Relaxed structures from a DFT study of the gas-phase abstraction RuCl4 + SiH3 → RuCl3 + SiH3Cl

They can include metastable forms and fragments. Learned potentials proposed many of the starting structures.

The products' complex (4 Cl, 3 H, 1 Ru and 1 Si atoms, doublet), relaxed in ωB97X-D3(BJ):
9
pbc="F F F"
Ru 0.172 -0.912 0.42
Cl 1.046 2.309 -1.199
Cl 0.342 -1.637 2.52
Cl 2.387 -0.959 -0.044
Cl -2.095 -1.249 0.242
Si -0.315 0.928 -0.698
H 0.018 -0.503 -1.347
H -1.658 1.469 -0.914
H 0.103 0.555 1.02
